Relaxed crystal structures

AlF3 (P42/mnm), relaxed in r2SCAN:
{"group": "P4_2/mnm", "cell": {"a": 4.497, "c": 8.167}, "sites": [["Al", "4e", 0, 0, 0.3255], ["F", "4f", 0.3204, 0.3204, 0], ["F", "8j", 0.2857, 0.2857, 0.3173]]}

AlF3 (P41212), relaxed in r2SCAN:
{"group": "P4_12_12", "cell": {"a": 4.791, "c": 8.664}, "sites": [["Al", "4a", 0.1202, 0.1202, 0], ["F", "4a", 0.8745, 0.8745, 0], ["F", "8b", 0.1595, 0.3984, 0.1274]]}

AlF3 (I4132), relaxed in r2SCAN:
{"group": "I4_132", "cell": {"a": 7.915}, "sites": [["Al", "8a", 0.125, 0.125, 0.125], ["F", "24g", 0.125, 0.1035, 0.3535]]}

AlF3 (R3), relaxed in r2SCAN:
{"group": "R3", "cell": {"a": 10.688, "c": 7.337}, "sites": [["Al", "3a", 0, 0, 0], ["Al", "9b", 0.3277, 0.2123, 0.2368], ["F", "9b", 0.1562, 0.088, 0.1464], ["F", "9b", 0.8409, 0.9178, 0.8584], ["F", "9b", 0.3093, 0.1095, 0.4181], ["F", "9b", 0.3532, 0.3656, 0.3605]]}

AlF3 (P42/m), relaxed in r2SCAN:
{"group": "P4_2/m", "cell": {"a": 4.656, "c": 8.172}, "sites": [["Al", "2c", 0, 0.5, 0], ["Al", "2e", 0, 0, 0.25], ["F", "8k", 0.1795, 0.2884, 0.1626], ["F", "4j", 0.2458, 0.7794, 0]]}

AlF3 (R3m), relaxed in r2SCAN:
{"group": "R3m", "cell": {"a": 10.461, "c": 5.008}, "sites": [["Al", "9b", 0.1515, 0.8485, 0], ["F", "9b", 0.0935, 0.9065, 0.7456], ["F", "18c", 0.002, 0.2346, 0.2317]]}
